Relaxed structures: P6/mmm YGa2(0001) on F-43m InAs(111)A

4 cells of YGa2(0001) on 4 of InAs(111)A, with [2-1-10] along [10-1]; the film is strained by +3.4% and +3.4% in the plane and −4.5% along its normal. The learned potential PET-MAD placed the film on the substrate, for up to three pairs of terminations. DFT then relaxed up to 6 Å on each side of the interface, with the rest of the substrate held and the rest of the film rigid, and the same atoms of each slab alone.

The strained slab of P6/mmm YGa2(0001) alone (24 Ga and 12 Y atoms), relaxed in r2SCAN+rVV10:
36
Lattice="8.6093 0 0 -4.3047 7.4559 0 0 0 22.4" pbc="T T F"
Y -0.007 2.48 6.602
Y 4.319 2.481 6.602
Y -2.149 6.212 6.602
Y 2.157 6.225 6.602
Ga 0.002 0.001 8.285
Ga 4.305 0.001 8.287
Ga 2.158 1.243 8.261
Ga 6.462 1.242 8.281
Ga -2.151 3.73 8.287
Ga 2.153 3.729 8.272
Ga 0.006 4.969 8.267
Ga 4.309 4.969 8.265
Y 0.007 2.487 10.307
Y 4.306 2.487 10.307
Y -2.149 6.214 10.307
Y 2.156 6.211 10.307
Ga 0.003 0.001 12.183
Ga 4.308 0.001 12.183
Ga 2.156 1.244 12.166
Ga 6.461 1.244 12.166
Ga -2.149 3.729 12.183
Ga 2.155 3.729 12.183
Ga 0.004 4.971 12.166
Ga 4.309 4.971 12.166
Y 0.003 2.485 14.157
Y 4.308 2.485 14.157
Y -2.149 6.213 14.157
Y 2.156 6.213 14.157
Ga 2.153 1.24 15.846
Ga 6.457 1.24 15.846
Ga 2.152 3.727 15.848
Ga 6.456 3.727 15.848
Ga 0 4.968 15.846
Ga 4.305 4.968 15.846
Ga -0.001 7.455 15.848
Ga 4.304 7.455 15.848

The interface (28 As, 24 Ga, 28 In and 12 Y atoms), relaxed in r2SCAN+rVV10:
92
Lattice="8.6093 0 0 -4.3047 7.4559 0 0 0 48" pbc="T T F"
In 0.003 7.455 6.864
As 0 2.475 7.894
As 4.303 2.349 8.372
As -2.032 6.274 8.373
As 2.045 6.272 8.37
In 0.004 0.141 9.069
In -2.024 3.646 9.067
In 2.021 3.648 9.071
In 0.009 7.454 9.713
As -2.154 3.729 11.768
As 2.155 3.73 11.77
As 4.305 7.451 11.768
As 4.305 0.002 12.202
In 2.152 1.243 12.728
In 6.457 1.243 12.728
In 0 4.971 12.728
In 4.305 4.971 12.728
As 2.152 1.243 15.364
As 6.457 1.243 15.364
As 0 4.971 15.364
As 4.305 4.971 15.364
In 0 2.485 16.243
In 4.305 2.485 16.243
In -2.152 6.213 16.243
In 2.152 6.213 16.243
As 0 2.485 18.879
As 4.305 2.485 18.879
As -2.152 6.213 18.879
As 2.152 6.213 18.879
In 0 0 19.758
In 4.305 0 19.758
In -2.152 3.728 19.758
In 2.152 3.728 19.758
As 0 0 22.393
As 4.305 0 22.393
As -2.152 3.728 22.393
As 2.152 3.728 22.393
In 2.152 1.243 23.272
In 6.457 1.243 23.272
In 0 4.971 23.272
In 4.305 4.971 23.272
As 2.126 1.24 25.902
As 6.418 1.264 25.936
As -0.007 4.974 25.939
As 4.293 4.994 25.902
In -0.022 2.458 26.843
In 4.25 2.517 26.794
In -2.164 6.22 26.765
In 2.165 6.244 26.844
In 1.954 3.843 28.815
As -2.399 6.355 29.443
As 4.245 2.519 29.534
As -0.049 2.104 29.599
As 2.459 6.447 29.6
In -2.054 3.777 30.019
In 0.007 7.346 30.019
Y 2.052 1.351 31.51
Y 4.161 5.003 31.51
Y 0.308 4.793 31.641
Y 6.689 1.108 31.656
Ga -2.075 3.7 33.327
Ga 0.063 7.403 33.328
Ga -4.184 7.386 33.432
Ga 2.276 3.656 33.476
Ga 0.088 2.437 33.64
Ga 4.396 2.432 33.591
Ga -2.072 6.167 33.614
Ga 2.239 6.161 33.64
Y 2.257 1.177 35.504
Y 6.531 1.2 35.507
Y 0.068 4.931 35.513
Y 4.414 4.913 35.504
Ga 0.086 2.435 37.416
Ga 4.391 2.435 37.416
Ga -2.065 3.678 37.399
Ga 2.239 3.678 37.399
Ga -2.066 6.163 37.416
Ga 2.239 6.163 37.416
Ga -4.218 7.406 37.399
Ga 0.087 7.406 37.399
Y 2.239 1.191 39.39
Y 6.543 1.191 39.39
Y 0.086 4.919 39.39
Y 4.391 4.919 39.39
Ga 0.082 2.433 41.081
Ga 4.387 2.433 41.081
Ga -2.069 3.674 41.078
Ga 2.236 3.674 41.078
Ga -2.07 6.161 41.081
Ga 2.235 6.161 41.081
Ga -4.221 7.402 41.078
Ga 0.084 7.402 41.078

The interface (28 As, 24 Ga, 28 In and 12 Y atoms), relaxed in r2SCAN+rVV10:
92
Lattice="8.6093 0 0 -4.3047 7.4559 0 0 0 48" pbc="T T F"
As 4.307 2.415 6.627
As -2.089 6.244 6.626
As 2.097 6.245 6.627
In 2.574 3.971 7.804
In 6.053 3.959 7.795
In 4.309 6.977 7.795
In 0.003 7.455 7.792
As 0 0.017 10.387
As -2.137 3.715 10.391
As 2.136 3.714 10.393
As 0 7.451 10.422
In 2.167 1.229 11.275
In 6.443 1.23 11.275
In -0.002 4.984 11.276
In 4.304 4.97 11.286
As 2.152 1.243 13.911
As 6.457 1.243 13.911
As 0 4.971 13.911
As 4.305 4.971 13.911
In 0 2.485 14.79
In 4.305 2.485 14.79
In -2.152 6.213 14.79
In 2.152 6.213 14.79
As 0 2.485 17.426
As 4.305 2.485 17.426
As -2.152 6.213 17.426
As 2.152 6.213 17.426
In 0 0 18.305
In 4.305 0 18.305
In -2.152 3.728 18.305
In 2.152 3.728 18.305
As 0 0 20.941
As 4.305 0 20.941
As -2.152 3.728 20.941
As 2.152 3.728 20.941
In 2.152 1.243 21.819
In 6.457 1.243 21.819
In 0 4.971 21.819
In 4.305 4.971 21.819
As 2.152 1.243 24.455
As 6.457 1.243 24.455
As 0 4.971 24.455
As 4.305 4.971 24.455
In 4.31 2.476 25.311
In -2.154 6.213 25.346
In 2.148 6.221 25.32
In -0.002 2.484 25.359
As 4.351 2.404 27.93
As 2.094 6.282 27.946
As -0.044 2.458 28.028
As -2.217 6.189 27.977
In 2.173 3.729 28.594
In 6.425 3.734 28.974
In -0.096 7.41 28.963
In 4.275 7.425 28.994
As 3.774 4.638 30.741
Ga -0.154 7.35 31.624
Ga 6.344 3.658 31.688
Ga 4.177 7.393 31.691
Ga 1.92 3.587 32.004
Ga -2.286 6.146 32.131
Ga -0.195 2.369 32.246
Ga 4.174 2.363 32.176
Ga 1.998 6.15 32.198
Y 6.313 1.152 33.734
Y 2.034 1.104 33.767
Y 4.203 4.908 33.767
Y -0.175 4.961 33.759
Ga -0.133 2.41 35.517
Ga 4.175 2.418 35.648
Ga -2.296 6.131 35.609
Ga 2.026 6.134 35.652
Ga -0.115 7.381 35.827
Ga 2.013 3.644 35.914
Ga 6.335 3.645 35.895
Ga 4.176 7.389 35.917
Y 2.024 1.163 37.673
Y 6.329 1.163 37.673
Y -0.128 4.891 37.673
Y 4.177 4.891 37.673
Ga -0.131 2.406 39.667
Ga 4.173 2.406 39.667
Ga 2.022 3.648 39.658
Ga 6.326 3.648 39.658
Ga -2.284 6.134 39.667
Ga 2.021 6.134 39.667
Ga -0.131 7.376 39.658
Ga 4.174 7.376 39.658
Y 2.016 1.162 41.42
Y 6.321 1.162 41.42
Y -0.136 4.89 41.42
Y 4.168 4.89 41.42

The strained slab of P6/mmm YGa2(0001) alone (24 Ga and 12 Y atoms), relaxed in r2SCAN+rVV10:
36
Lattice="8.6093 0 0 -4.3047 7.4559 0 0 0 22.4" pbc="T T F"
Ga 4.176 2.392 6.645
Ga 2.025 3.633 6.646
Ga 6.329 3.633 6.647
Ga -2.282 6.119 6.646
Ga 2.023 6.119 6.645
Ga -0.128 7.361 6.642
Ga 4.177 7.361 6.647
Ga -0.129 2.391 6.654
Y 2.026 1.148 8.258
Y 6.325 1.148 8.258
Y -0.129 4.879 8.258
Y 4.175 4.877 8.258
Ga 2.027 3.632 10.232
Ga 6.332 3.632 10.232
Ga -0.125 7.36 10.232
Ga 4.18 7.36 10.232
Ga -0.132 2.393 10.256
Ga 4.173 2.393 10.262
Ga -2.284 6.121 10.262
Ga 2.021 6.121 10.262
Y 2.023 1.149 12.116
Y 6.327 1.149 12.116
Y -0.13 4.877 12.116
Y 4.175 4.877 12.116
Ga -0.133 2.393 14.11
Ga 4.171 2.393 14.11
Ga 2.02 3.635 14.101
Ga 6.324 3.635 14.101
Ga -2.285 6.121 14.11
Ga 2.019 6.121 14.11
Ga -0.132 7.363 14.101
Ga 4.172 7.363 14.101
Y 2.014 1.149 15.863
Y 6.319 1.149 15.863
Y -0.138 4.877 15.863
Y 4.167 4.877 15.863
